Relaxed surfaces of Ba3SiO (Pnma)

Miller indices refer to the conventional cell with roughly a = 7.6 Å, b = 10.7 Å, c = 7.5 Å. A slab's termination, or an adsorbate's site, needn't be the most stable one. Unless it was free, the lattice is the bulk crystal's, which may come from another functional.

A (213) slab (72 Ba, 24 O and 24 Si atoms), relaxed in r2SCAN+rVV10 with the first 44 atoms held:
120
Lattice="15.0973 0 0 -3.758 19.6425 0 0 0 27.8816" pbc="T T F"
Ba 3.945 18.148 11.543
Ba 7.168 14.827 11.676
Ba 10.981 14.222 11.788
Si 1.975 4.6 11.997
Ba 12.604 4.747 12.065
Ba 5.569 4.252 12.213
Si 9.295 4.908 12.244
Ba 3.434 14.419 12.49
O -1.947 12.78 12.573
O 5.602 12.78 12.573
Ba 7.77 11.14 12.657
Si 5.667 1.009 12.903
Ba 9.393 1.664 12.934
Ba 2.358 1.17 13.082
Si 12.987 1.317 13.149
Ba 0.223 11.337 13.359
Ba 4.036 10.732 13.471
Ba 7.259 7.411 13.603
O 1.818 9.147 13.597
O 9.366 9.147 13.597
Ba 11.473 10.882 13.591
Ba -0.401 7.562 13.724
Ba 3.412 6.957 13.836
Si 5.746 16.977 14.045
Ba 1.277 17.124 14.113
Ba 9.34 16.629 14.261
Si -2.032 17.285 14.292
Ba 10.962 7.154 14.538
O 5.582 5.514 14.622
O 13.131 5.514 14.622
Ba 0.201 3.875 14.705
Si 9.438 13.386 14.951
Ba -1.934 14.041 14.982
Ba 6.129 13.547 15.13
Si 1.66 13.694 15.198
Ba 7.751 4.071 15.407
Ba 11.565 3.466 15.519
O 1.798 1.881 15.646
O 9.346 1.881 15.646
Ba 3.904 3.617 15.64
Ba 14.788 0.146 15.652
Ba 7.127 0.297 15.773
Ba 7.183 19.334 15.885
Si -1.823 9.712 16.094
Ba -2.249 18.811 8.013
Ba 5.487 18.641 8.054
Ba 8.037 9.574 8.296
Si 1.97 19.195 8.465
Si 9.521 19.274 8.641
Ba 11.552 6.335 8.715
O 9.342 7.585 8.784
Ba 9.432 15.878 8.809
O 1.943 7.295 8.979
Ba 2.059 15.68 8.961
Ba 4.037 6.311 9.206
Ba 11.361 2.225 9.296
Si 5.352 15.801 9.417
Si -2.166 15.885 9.448
Ba 3.744 2.259 9.504
Ba 0.114 5.885 9.545
O 12.884 4.262 9.576
Ba 7.674 5.842 9.574
O 5.63 4.039 9.692
Ba 7.351 1.966 9.756
Ba 5.056 12.242 9.935
Ba -1.947 11.738 9.971
Si 9.492 11.923 10.111
O 9.425 0.452 10.349
O 1.849 0.459 10.375
Ba -0.225 2.084 10.353
Ba 1.766 9.108 10.607
Si 1.771 12.409 10.553
Ba 0.123 18.345 10.858
Si 13.266 8.334 11.009
Si 5.787 8.606 10.969
Ba 10.018 8.612 11.101
Ba 7.676 18.53 11.255
Ba 11.398 18.079 11.411
O 9.352 16.347 11.511
Ba -0.296 14.697 11.746
O 1.785 16.433 11.651
Ba 8.737 10.002 16.049
Ba 1.75 9.4 16.236
Ba -0.369 19.528 16.364
Si 5.475 10.106 16.592
Ba 3.786 16.265 16.842
Ba 5.647 6.781 16.92
O 9.265 17.866 16.855
O 1.721 17.976 16.946
Ba 13.865 6.118 17.114
Si 2.118 6.251 17.22
Ba 11.321 16.324 17.376
Si 9.337 6.369 17.525
O -1.988 14.126 17.543
O 5.609 14.114 17.599
Ba 11.012 12.54 17.807
Ba 3.503 12.577 17.793
Ba -0.202 16.114 17.793
Ba 7.293 16.154 17.796
Ba -0.253 12.136 17.853
Si 13.13 2.657 18.109
Si 5.809 2.823 18.163
Ba 1.287 2.361 18.331
Ba 9.437 2.073 18.353
O 9.201 10.596 18.501
O 1.758 10.392 18.62
Si 5.364 18.606 18.564
Ba 11.389 8.795 18.675
Ba 7.202 12.409 18.689
Si -2.209 18.716 18.751
Ba 9.404 19.234 19.181
Ba 2.106 19.265 19.256
O 13.157 7.086 19.4
Ba 3.84 9.091 19.37
O 5.637 6.849 19.538
Ba 7.719 8.734 19.467
Ba 0.126 8.481 19.627
Ba 3.78 5.175 19.786
Ba 7.392 5.067 19.912
Ba 11.978 5.094 20.065

A (301) slab (60 Ba, 20 O and 20 Si atoms), relaxed in r2SCAN+rVV10 with the first 37 atoms held:
100
Lattice="10.6895 0 0 0 23.7533 0 0 0 28.833" pbc="T T F"
Ba 2.672 7.775 12.473
Ba 5.75 14.521 12.593
Ba 10.285 14.521 12.593
Ba 8.017 19.581 12.685
O 0 8.256 12.753
O 5.345 8.256 12.753
O 0 20.132 12.753
O 5.345 20.132 12.753
Ba 2.672 20.684 12.82
Ba 0.405 1.99 12.912
Ba 4.94 1.99 12.912
Ba 8.017 8.736 13.032
Ba 5.75 5.709 13.624
Ba 10.285 5.709 13.624
Si 8.017 23.693 13.71
Si 8.017 11.953 13.756
Si 2.672 11.671 14.142
Si 2.672 23.685 14.188
Ba 0.405 17.915 14.274
Ba 4.94 17.915 14.274
Ba 2.672 14.888 14.866
Ba 5.75 21.635 14.985
Ba 10.285 21.635 14.985
Ba 8.017 2.941 15.077
O 0 3.492 15.145
O 5.345 3.492 15.145
O 0 15.369 15.145
O 5.345 15.369 15.145
Ba 2.672 4.044 15.213
Ba 0.405 9.103 15.305
Ba 4.94 9.103 15.305
Ba 8.017 15.849 15.424
Ba 5.75 12.823 16.016
Ba 10.285 12.823 16.016
Si 8.017 7.053 16.102
Si 8.017 19.067 16.148
Si 2.672 18.784 16.534
Ba 8.017 6.239 7.874
Ba 2.672 6.485 8.029
O 0.005 5.887 8.276
O 5.339 5.887 8.276
Ba 0.13 11.258 8.278
Ba 5.215 11.258 8.278
Si 8.017 9.656 9.309
Ba 0.138 3.744 9.504
Ba 5.207 3.744 9.504
Si 2.672 9.53 9.528
Si 2.672 21.119 9.751
Ba 2.672 0.671 9.914
Ba 5.601 7.547 10.174
Ba 10.433 7.547 10.174
O 0.087 12.753 10.276
O 5.257 12.753 10.276
Ba 8.017 12.884 10.341
Ba 2.672 13.538 10.422
O 0.055 1.075 10.532
O 5.29 1.075 10.532
Ba 0.443 18.444 10.472
Ba 4.902 18.444 10.472
Ba 8.017 1.401 10.733
Ba 5.553 22.295 11.04
Ba 10.482 22.295 11.04
Si 8.017 4.726 11.253
Si 2.672 4.577 11.542
Si 8.017 16.596 11.725
Si 2.672 16.559 11.941
Ba 0.323 10.826 11.987
Ba 5.021 10.826 11.987
Si 2.672 7.074 16.539
Ba 0.347 1.252 16.712
Ba 4.997 1.252 16.712
Ba 5.719 5.034 17.3
Ba 10.316 5.034 17.3
Ba 8.017 10.194 17.294
Ba 2.672 22.193 17.315
Ba 2.672 10.915 17.434
O 5.428 22.293 17.471
O 10.606 22.293 17.471
O 5.35 10.538 17.655
O 10.684 10.538 17.655
Ba 0.363 16.032 17.77
Ba 4.982 16.032 17.77
Ba 8.017 23.006 17.942
Si 8.017 13.935 18.207
Si 2.672 13.893 18.34
Ba 5.597 19.956 18.276
Ba 10.438 19.956 18.276
Si 8.017 2.538 18.472
Si 2.672 2.678 18.59
Ba 0.035 8.372 19.16
Ba 5.31 8.372 19.16
Ba 2.672 5.717 19.595
O 5.437 5.58 19.844
O 10.597 5.58 19.844
Ba 5.749 12.164 19.792
Ba 10.285 12.164 19.792
Ba 8.017 6.148 20.403
Ba 5.43 3.144 20.475
Ba 10.604 3.144 20.475
Si 8.017 9.499 20.464

A (150) slab (72 Ba, 24 O and 24 Si atoms), relaxed in r2SCAN+rVV10 with the first 43 atoms held:
120
Lattice="7.5046 0 0 0 39.3419 0 0 0 27.8867" pbc="T T F"
Ba 6.96 8.86 11.725
Si 7.432 28.643 11.757
Ba 2.136 18.232 12.015
O 0 0.739 12.209
O 3.752 20.41 12.209
Ba 5.369 38.396 12.154
Ba 2.136 2.425 12.264
Ba 5.369 22.588 12.403
Si 0.072 12.177 12.662
Ba 0.544 31.96 12.693
Ba 4.297 12.504 12.754
Si 3.825 32.287 12.786
Ba 1.617 21.876 13.044
Ba 5.888 2.697 13.183
O 3.752 4.383 13.238
O 0 24.054 13.238
Ba 1.617 6.069 13.293
Ba 5.888 26.232 13.432
Si 3.68 15.821 13.69
Ba 3.208 35.604 13.722
Ba 6.96 16.148 13.783
Si 7.432 35.931 13.814
Ba 2.136 25.52 14.072
Ba 5.369 6.341 14.211
O 0 8.027 14.267
Ba 2.136 9.712 14.322
O 3.752 27.698 14.267
Ba 5.369 29.876 14.461
Si 0.072 19.465 14.719
Si 3.825 0.233 14.843
Ba 4.297 19.792 14.811
Ba 0.544 39.248 14.751
Ba 1.617 29.163 15.101
Ba 5.888 9.985 15.24
O 3.752 11.671 15.295
O 0 31.342 15.295
Ba 1.617 13.356 15.351
Ba 5.888 33.52 15.49
Si 3.68 23.108 15.748
Ba 3.208 3.55 15.779
Ba 6.96 23.435 15.84
Si 7.432 3.876 15.872
Ba 2.136 32.807 16.13
Ba 2.608 3.829 7.899
Ba 6.235 23.677 7.979
Ba 2.23 26.922 8.171
Ba 5.887 7.28 8.282
O 3.822 5.859 8.397
O 0.111 25.627 8.458
Ba 0.287 18.026 8.599
Ba 3.995 37.694 8.608
Ba 2.001 7.558 9.026
Ba 5.893 27.441 9.106
O 7.33 9.324 9.248
Si 3.597 17.597 9.205
Ba 1.671 30.783 9.17
Si 7.249 37.192 9.207
Ba 5.572 11.248 9.255
O 3.549 29.046 9.281
Ba 3.345 20.917 9.534
Ba 7.115 1.321 9.556
Si 3.838 1.428 9.828
Si 7.485 21.252 9.922
Ba 1.88 11.163 10.018
Ba 1.723 34.638 10.036
Ba 5.446 31.081 10.091
Ba 5.408 15.153 10.226
O 3.806 12.913 10.268
O 0.058 32.606 10.26
Si 0.331 5.032 10.411
Si 4.083 25.035 10.537
Ba 4.482 5.007 10.749
Ba 0.768 24.579 10.725
Ba 1.837 14.831 10.82
O 7.462 16.762 10.942
Ba 5.714 34.785 10.975
O 3.64 36.424 10.99
Si 3.698 8.699 11.549
Ba 5.809 18.842 11.524
Ba 1.654 38.13 11.49
Ba 3.194 28.324 11.694
Ba 5.425 13.551 16.114
O 7.446 15.271 16.264
O 3.749 34.925 16.329
Ba 1.979 16.992 16.465
Ba 5.517 36.99 16.537
Ba 0.718 7.417 16.758
Ba 4.517 27.15 16.788
Si 0.333 26.697 16.947
Ba 5.715 17.216 17.018
Ba 1.827 36.672 16.954
Si 4.064 7.416 17.068
O 0.048 38.681 17.535
O 3.8 18.994 17.565
Ba 1.727 20.596 17.564
Si 3.75 30.404 17.589
Ba 5.617 1.157 17.668
Si 0.025 11.075 17.681
Ba 3.276 11.152 17.98
Ba 6.999 30.943 18.014
O 3.625 3.148 18.265
O 7.335 22.786 18.289
Si 7.393 34.37 18.345
Ba 2.051 1.002 18.393
Ba 5.741 4.872 18.433
Si 3.541 14.718 18.378
Ba 2.155 24.267 18.389
Ba 5.703 20.785 18.568
Ba 0.206 14.511 18.951
Ba 4.011 34.318 19.003
O 0.046 6.581 19.107
O 3.841 26.096 19.053
Ba 2.12 5.123 19.157
Si 0.147 18.17 19.315
Ba 6.002 24.817 19.293
Si 3.902 37.808 19.3
Ba 2.448 28.05 19.508
Ba 6.337 8.618 19.581
Ba 3.428 17.648 19.895
Ba 7.236 37.33 19.878

A (140) slab (60 Ba, 20 O and 20 Si atoms), relaxed in r2SCAN+rVV10 with the first 40 atoms held:
100
Lattice="7.5046 0 0 0 32.1204 0 0 0 27.807" pbc="T T F"
Ba 1.617 13.912 11.68
Si 3.68 7.828 11.938
Ba 5.369 30.455 11.85
O 0 0.013 12.013
O 0 16.073 12.013
Ba 0.544 23.998 11.976
Ba 6.96 8.148 12.051
Si 3.825 24.318 12.089
Ba 2.136 1.692 12.177
Ba 5.888 18.234 12.347
Ba 2.136 17.482 12.94
Ba 5.888 1.905 13.11
Si 0.072 11.398 13.198
Ba 3.208 27.568 13.236
O 3.752 3.583 13.273
Ba 4.297 11.719 13.311
O 3.752 19.643 13.273
Si 7.432 27.889 13.349
Ba 1.617 5.262 13.437
Ba 5.369 21.805 13.607
Ba 1.617 21.053 14.2
Ba 5.369 5.475 14.37
O 0 7.154 14.534
Si 3.68 14.969 14.458
O 0 23.214 14.534
Ba 0.544 31.139 14.496
Ba 6.96 15.289 14.571
Si 3.825 31.459 14.609
Ba 2.136 8.832 14.697
Ba 5.888 25.375 14.867
Ba 2.136 24.623 15.46
Ba 5.888 9.045 15.63
Si 0.072 18.539 15.718
Ba 3.208 2.589 15.756
O 3.752 10.724 15.794
Ba 4.297 18.859 15.831
O 3.752 26.784 15.794
Si 7.432 2.909 15.869
Ba 1.617 12.403 15.957
Ba 5.369 28.945 16.127
Ba 2.636 3.351 7.908
Ba 5.015 19.603 8.003
Ba 3.464 13.928 8.271
Ba 4.006 29.965 8.27
Ba 1.48 22.8 8.41
O 3.834 5.346 8.531
Ba 5.894 6.807 8.563
O 3.64 21.511 8.599
Si 0.141 13.424 8.835
Si 7.279 29.395 8.801
Ba 2.005 6.985 9.311
Ba 7.122 0.757 9.408
Ba 0.399 16.742 9.377
Ba 5.337 23.314 9.37
Ba 1.761 26.757 9.401
O 7.405 8.726 9.602
Ba 5.805 10.872 9.618
O 0.158 24.765 9.564
Si 3.848 0.815 9.696
Si 3.767 17.038 9.797
Ba 1.87 10.597 10.278
Ba 5.739 26.936 10.448
Si 0.334 4.365 10.482
O 3.778 12.498 10.533
Si 7.166 20.778 10.625
O 3.673 28.56 10.569
Ba 4.488 4.365 10.836
Ba 2.986 20.334 10.8
Ba 5.46 14.518 11.222
Ba 1.65 30.194 11.151
Ba 1.708 28.34 16.585
Ba 5.402 12.664 16.656
Ba 0.735 6.372 16.971
Ba 6.738 22.523 17.007
O 7.425 14.298 17.238
Si 3.413 22.08 17.182
Si 4.086 6.372 17.325
O 0.026 30.359 17.274
Ba 1.987 15.921 17.359
Ba 5.623 0.14 17.529
Si 0.014 25.82 18.01
Si 0.095 9.922 18.111
O 3.653 2.011 18.205
O 3.91 18.092 18.243
Ba 2.053 31.986 18.189
Ba 3.37 9.98 18.399
Ba 5.513 16.1 18.406
Ba 1.585 19.543 18.437
Ba 4.152 26.116 18.43
Ba 5.757 3.752 18.496
Si 3.526 13.463 19.006
Si 3.894 29.434 18.972
Ba 2.141 3.93 19.244
O 7.393 21.347 19.208
O 0.082 5.391 19.276
Ba 5.233 20.057 19.397
Ba 0.254 12.892 19.537
Ba 7.216 28.93 19.536
Ba 1.263 23.255 19.804
Ba 6.388 7.386 19.899

A (302) slab (60 Ba, 20 O and 20 Si atoms), relaxed in r2SCAN+rVV10 with the first 38 atoms held:
100
Lattice="10.6895 0 0 0 27.1338 0 0 0 26.6048" pbc="T T F"
Ba 2.672 10.854 11.419
Si 2.672 23.84 11.438
Ba 5.75 21.652 11.664
Ba 10.285 21.652 11.664
Ba 2.672 4.724 11.859
Ba 0.405 7.8 12.089
Ba 4.94 7.8 12.089
Si 8.017 18.868 12.106
O 0 5.114 12.255
O 5.345 5.114 12.255
Ba 5.75 2.428 12.422
Ba 10.285 2.428 12.422
Si 2.672 18.493 12.404
Ba 8.017 5.503 12.652
Ba 0.405 15.709 12.846
Ba 4.94 15.709 12.846
Si 8.017 13.521 13.073
Ba 8.017 26.507 13.091
O 0 27.021 13.302
O 5.345 27.021 13.302
Ba 2.672 0.401 13.514
Si 2.672 13.387 13.532
Ba 5.75 11.199 13.759
Ba 10.285 11.199 13.759
Ba 2.672 21.405 13.953
Si 8.017 8.415 14.201
Ba 0.405 24.48 14.183
Ba 4.94 24.48 14.183
O 0 21.794 14.35
O 5.345 21.794 14.35
Si 2.672 8.04 14.498
Ba 5.75 19.108 14.516
Ba 10.285 19.108 14.516
Ba 8.017 22.184 14.746
Ba 0.405 5.256 14.941
Ba 4.94 5.256 14.941
Si 8.017 3.068 15.167
Ba 8.017 16.053 15.186
Ba 5.239 1.582 7.979
Ba 0.482 1.992 8.147
O 5.768 26.523 8.314
Ba 7.999 25.976 8.447
Ba 0.439 9.417 8.62
Ba 4.944 9.406 8.626
Si 2.671 12.187 8.58
Ba 7.971 21.039 8.943
Ba 2.616 21.444 9.263
O 5.51 20.623 9.355
O 0.191 20.652 9.406
Ba 5.633 5.183 9.529
Ba 10.232 5.275 9.532
Si 7.93 7.393 9.586
Ba 2.672 15.265 9.609
Si 2.683 7.245 9.677
Si 8.267 2.122 9.781
Ba 5.543 12.928 10.089
Ba 10.49 12.926 10.076
Ba 0.216 18.295 10.076
Ba 5.16 18.291 10.057
Si 2.742 1.756 10.347
O 0.065 15.487 10.329
O 5.317 15.508 10.334
Ba 4.876 25.99 10.614
Ba 8.023 15.808 10.653
Ba 0.474 26.039 10.792
O 0.009 10.381 11.033
O 5.341 10.4 11.046
Si 8.06 23.967 11.101
Ba 8.02 10.019 11.25
Ba 2.675 16.889 15.354
Si 2.715 2.941 15.504
O 5.354 16.527 15.572
O 10.686 16.508 15.559
Ba 5.819 0.869 15.813
Ba 10.221 0.918 15.991
Ba 2.678 11.1 15.952
O 5.41 11.421 16.276
O 10.662 11.4 16.27
Si 8.087 25.152 16.258
Ba 5.56 8.613 16.529
Ba 10.505 8.617 16.548
Ba 0.198 13.98 16.516
Ba 5.145 13.982 16.529
Si 2.922 24.786 16.824
Si 8.028 19.663 16.927
Ba 8.017 11.643 16.996
Si 2.585 19.515 17.018
Ba 4.887 21.633 17.072
Ba 0.289 21.725 17.075
O 0.165 6.285 17.25
O 5.536 6.256 17.199
Ba 7.961 5.464 17.341
Ba 2.626 5.869 17.662
Si 8.015 14.721 18.025
Ba 5.784 17.491 17.985
Ba 10.289 17.502 17.979
Ba 2.654 0.932 18.158
O 0.423 0.385 18.291
Ba 5.827 24.916 18.458
Ba 10.584 25.326 18.626

A (302) slab (60 Ba, 20 O and 20 Si atoms), relaxed in r2SCAN+rVV10 with the first 38 atoms held:
100
Lattice="10.6895 0 0 0 27.1338 0 0 0 26.6048" pbc="T T F"
Ba 2.672 10.854 11.419
Si 2.672 23.84 11.438
Ba 5.75 21.652 11.664
Ba 10.285 21.652 11.664
Ba 2.672 4.724 11.859
Ba 0.405 7.8 12.089
Ba 4.94 7.8 12.089
Si 8.017 18.868 12.106
O 0 5.114 12.255
O 5.345 5.114 12.255
Ba 5.75 2.428 12.422
Ba 10.285 2.428 12.422
Si 2.672 18.493 12.404
Ba 8.017 5.503 12.652
Ba 0.405 15.709 12.846
Ba 4.94 15.709 12.846
Si 8.017 13.521 13.073
Ba 8.017 26.507 13.091
O 0 27.021 13.302
O 5.345 27.021 13.302
Ba 2.672 0.401 13.514
Si 2.672 13.387 13.532
Ba 5.75 11.199 13.759
Ba 10.285 11.199 13.759
Ba 2.672 21.405 13.953
Si 8.017 8.415 14.201
Ba 0.405 24.48 14.183
Ba 4.94 24.48 14.183
O 0 21.794 14.35
O 5.345 21.794 14.35
Si 2.672 8.04 14.498
Ba 5.75 19.108 14.516
Ba 10.285 19.108 14.516
Ba 8.017 22.184 14.746
Ba 0.405 5.256 14.941
Ba 4.94 5.256 14.941
Si 8.017 3.068 15.167
Ba 8.017 16.053 15.186
Ba 5.151 1.585 7.973
Ba 0.398 1.924 8.134
O 5.73 26.544 8.323
Ba 7.972 26.018 8.46
Ba 0.424 9.42 8.624
Ba 4.95 9.406 8.631
Si 2.673 12.184 8.583
Ba 7.961 21.062 8.928
Ba 2.612 21.46 9.246
O 5.517 20.629 9.35
O 0.205 20.661 9.41
Ba 5.67 5.163 9.54
Ba 10.263 5.252 9.545
Si 7.957 7.394 9.613
Ba 2.674 15.269 9.624
Si 2.68 7.254 9.685
Si 8.189 2.181 9.813
Ba 5.556 12.93 10.089
Ba 10.48 12.93 10.08
Ba 0.217 18.302 10.07
Ba 5.161 18.297 10.052
Si 2.683 1.767 10.345
O 0.066 15.492 10.331
O 5.316 15.509 10.334
Ba 8.023 15.813 10.646
Ba 4.871 26 10.626
Ba 0.479 26.018 10.772
O 0.01 10.388 11.038
O 5.341 10.4 11.046
Si 8.05 23.964 11.094
Ba 8.02 10.028 11.249
Ba 2.675 16.88 15.356
Si 2.706 2.944 15.511
O 5.355 16.52 15.566
O 10.686 16.508 15.559
Ba 5.824 0.89 15.833
Ba 10.216 0.908 15.979
Ba 2.678 11.095 15.959
O 5.411 11.416 16.274
O 10.661 11.399 16.271
Si 8.028 25.141 16.26
Ba 5.562 8.606 16.535
Ba 0.211 13.978 16.515
Ba 5.135 13.978 16.525
Ba 10.506 8.611 16.553
Si 2.844 24.727 16.792
Si 8.025 19.654 16.92
Ba 8.019 11.639 16.981
Si 2.612 19.514 16.992
Ba 0.325 21.745 17.065
Ba 4.918 21.656 17.06
O 5.55 6.247 17.195
O 0.172 6.279 17.254
Ba 7.957 5.448 17.359
Ba 2.616 5.845 17.676
Si 8.017 14.724 18.022
Ba 5.769 17.488 17.981
Ba 10.295 17.502 17.974
Ba 2.628 0.89 18.145
O 0.385 0.364 18.282
Ba 5.743 24.984 18.471
Ba 10.496 25.323 18.632

A (312) slab (72 Ba, 24 O and 24 Si atoms), relaxed in r2SCAN+rVV10 with the first 49 atoms held:
120
Lattice="15.0973 0 0 3.6903 19.5772 0 0 0 29.5292" pbc="T T F"
Ba 7.916 1.903 12.317
Si 16.905 11.274 12.299
Ba 5.116 11.318 12.536
Si 9.585 11.408 12.67
Ba 13.179 11.817 12.668
Ba 11.65 1.129 12.797
O 5.697 3.32 13.038
O 13.246 3.32 13.038
Ba 14.842 5.51 13.279
Ba 17.002 14.399 13.408
Si 5.5 14.809 13.406
Ba 9.968 14.898 13.54
Ba 3.478 4.736 13.759
Si 13.277 14.942 13.777
Ba 11.139 4.802 13.941
Ba 7.292 5.311 13.98
O 1.913 6.951 14.066
O 9.461 6.951 14.066
Ba 11.631 8.592 14.151
Ba 7.784 9.101 14.191
Ba 15.444 9.166 14.372
Si 9.336 18.538 14.354
Ba 12.645 18.581 14.591
Si 17.113 18.671 14.726
Ba 5.611 19.08 14.724
Ba 4.081 8.392 14.852
O 5.677 10.583 15.094
O 13.226 10.583 15.094
Ba 7.273 12.774 15.335
Ba 5.743 2.086 15.463
Si 9.338 2.495 15.461
Ba 13.807 2.584 15.596
Si 2.018 2.628 15.833
Ba 11.007 12 15.815
Ba 3.57 12.065 15.996
Ba 14.82 12.574 16.036
O 9.441 14.215 16.121
O 16.99 14.215 16.121
Ba 4.062 15.855 16.207
Ba 15.312 16.364 16.246
Si 13.174 6.224 16.41
Ba 7.876 16.429 16.428
Ba 1.386 6.268 16.647
Si 5.854 6.357 16.781
Ba 9.449 6.766 16.779
Ba 11.609 15.656 16.908
O 5.657 17.846 17.149
O 13.206 17.846 17.149
Ba 11.111 0.46 17.39
Ba 11.078 6.463 8.293
O 13.157 5.349 8.399
Ba 16.65 16.964 8.524
Ba 15.372 6.207 8.713
Si 13.457 16.538 9.029
O 1.73 8.564 9.217
O 9.582 8.521 9.298
Ba 3.675 10.014 9.255
Ba 9.938 0.415 9.359
Ba 7.474 9.759 9.722
Ba 14.971 10.038 9.84
Ba 11.375 14.137 9.76
Ba 11.259 10.197 9.989
Ba 15.072 13.834 10.001
Si 13.07 0.122 10.087
O 5.634 11.884 10.123
O 13.094 12.222 10.112
Ba 12.799 3.699 10.198
Ba 3.93 13.904 10.274
Si 9.471 3.979 10.525
Ba 5.692 4.736 10.503
O 17.052 15.586 10.844
Si 2.136 4.201 10.884
Ba 7.712 13.488 10.864
O 9.427 15.506 11.107
Ba 11.171 17.576 11.18
Ba 9.422 7.067 11.395
Si 13.188 7.791 11.397
Ba 2.406 7.496 11.474
Si 5.761 7.82 11.759
Ba 3.594 17.619 11.845
Ba 7.391 17.179 11.915
Ba 14.902 17.196 11.862
Ba 3.936 1.452 11.965
Ba 15.35 1.714 11.987
O 13.098 19.263 11.954
O 5.756 19.256 12.187
Ba 13.387 9.341 17.437
Si 16.889 9.699 17.518
Ba 18.626 19.391 17.596
Ba 6.192 10.271 17.757
O 5.632 1.963 18.03
Si 9.533 9.801 18.023
Si 5.631 13.621 18.104
Ba 3.75 0.152 18.228
O 13.373 1.954 18.211
Ba 11.144 19.449 18.228
Ba 11.576 3.906 18.312
Ba 4.01 3.974 18.29
Ba 7.784 3.495 18.376
Si 13.395 13.314 18.801
Ba 8.898 13.713 18.787
Ba 17.119 14.121 18.843
Ba 15.304 3.572 19.005
O 1.917 5.751 19.153
Si 9.201 17.008 19.187
Si 16.964 17.275 19.207
Ba 3.543 7.62 19.287
O 9.467 5.61 19.398
Ba 5.612 16.56 19.575
Ba 7.749 7.269 19.831
Ba 13.731 17.099 19.791
Ba 11.63 7.24 19.914
Si 9.749 1.358 20.147
O 13.435 9.267 20.108
Ba 15.366 10.86 20.192
Ba 11.622 11.064 20.346
Ba 15.18 6.968 20.574
Ba 12.902 1.045 20.731
Si 13.085 4.629 21.146
Ba 9.937 4.112 21.727

A (312) slab (72 Ba, 24 O and 24 Si atoms), relaxed in r2SCAN+rVV10 with the first 47 atoms held:
120
Lattice="15.0973 0 0 3.6903 19.5772 0 0 0 27.9681" pbc="T T F"
Si 5.749 7.679 11.847
Ba 7.301 17.115 12.011
Ba 3.454 17.624 12.05
O 5.623 19.265 12.135
O 13.172 19.265 12.135
Ba 4.102 1.328 12.221
Ba 15.353 1.837 12.26
Ba 7.916 1.903 12.442
Si 16.905 11.274 12.424
Ba 5.116 11.318 12.661
Si 9.585 11.408 12.795
Ba 13.179 11.817 12.793
Ba 11.65 1.129 12.922
O 5.697 3.32 13.163
O 13.246 3.32 13.163
Ba 14.842 5.51 13.404
Ba 17.002 14.399 13.533
Si 5.5 14.809 13.531
Ba 9.968 14.898 13.665
Ba 3.478 4.736 13.884
Si 13.277 14.942 13.902
Ba 11.139 4.802 14.066
Ba 7.292 5.311 14.105
O 1.913 6.951 14.191
O 9.461 6.951 14.191
Ba 11.631 8.592 14.276
Ba 7.784 9.101 14.315
Ba 15.444 9.166 14.497
Si 9.336 18.538 14.479
Ba 12.645 18.581 14.716
Ba 5.611 19.08 14.848
Si 17.113 18.671 14.851
Ba 4.081 8.392 14.977
O 5.677 10.583 15.218
O 13.226 10.583 15.218
Ba 7.273 12.774 15.46
Ba 5.743 2.086 15.588
Si 9.338 2.495 15.586
Ba 13.807 2.584 15.72
Ba 11.007 12 15.939
Si 2.018 2.628 15.957
Ba 3.57 12.065 16.121
Ba 14.82 12.574 16.16
O 9.441 14.215 16.246
O 16.99 14.215 16.246
Ba 4.062 15.855 16.332
Ba 15.312 16.364 16.371
Ba 7.28 2.89 7.841
Ba 3.585 2.994 8.078
Ba 3.697 6.793 8.122
O 5.48 4.653 8.221
Ba 11.208 6.499 8.179
O 13.07 5.159 8.44
Ba 8.897 17.03 8.466
Ba 16.937 16.895 8.629
Ba 7.429 6.708 8.699
Ba 15.132 6.196 8.949
Ba 3.775 10.539 9.057
Si 13.359 16.484 9.105
O 2.158 8.445 9.157
Si 5.701 16.381 9.169
O 9.345 8.259 9.346
Ba 5.338 19.465 9.441
Ba 10.005 0.155 9.455
Si 5.589 0.647 9.467
Ba 15.108 10.044 9.901
Ba 11.259 10.204 9.979
Si 13.27 0.186 10.137
Ba 15.089 13.796 10.06
Ba 11.432 14.116 10.079
Ba 12.639 3.573 10.235
Si 9.207 4.139 10.191
Ba 7.528 10.029 10.177
O 5.621 11.836 10.232
O 13.184 11.969 10.207
Ba 3.94 14.108 10.486
Ba 7.495 13.773 10.633
Si 2.111 4.235 10.727
O 9.423 15.718 10.81
Ba 5.565 4.504 10.851
O 16.907 15.579 10.98
Ba 11.082 17.795 11.342
Si 13.2 7.776 11.36
Ba 9.736 7.077 11.563
Ba 2.449 7.729 11.628
Ba 14.846 17.103 11.93
Si 13.104 6.187 16.425
Ba 7.76 16.328 16.526
Ba 1.244 6.418 16.721
Ba 9.623 6.826 16.788
Ba 11.459 15.812 16.886
Si 5.93 6.456 17.117
O 5.676 17.901 17.436
Si 16.833 9.746 17.487
O 13.194 17.892 17.477
Ba 11.379 0.252 17.672
Si 9.364 9.871 17.696
Ba 6.12 10.124 17.809
Ba 13.25 9.615 17.863
Ba 18.64 19.395 18.021
O 5.739 1.879 18.133
O 13.327 2.192 18.182
Si 5.676 13.594 18.23
Ba 7.736 3.708 18.321
Ba 11.159 19.407 18.31
Ba 3.8 0.111 18.378
Ba 4.015 4.014 18.351
Ba 11.556 4.15 18.488
Si 13.065 13.519 18.521
Ba 9.214 13.499 18.919
Ba 15.343 3.691 18.965
O 2.063 5.518 19.009
Ba 17.034 13.754 18.962
O 9.405 5.469 19.067
Si 16.911 17 19.185
Si 9.271 16.985 19.288
Ba 3.059 7.638 19.611
Ba 5.639 16.44 19.732
Ba 13.601 16.504 19.8
Ba 8.244 7.351 19.888
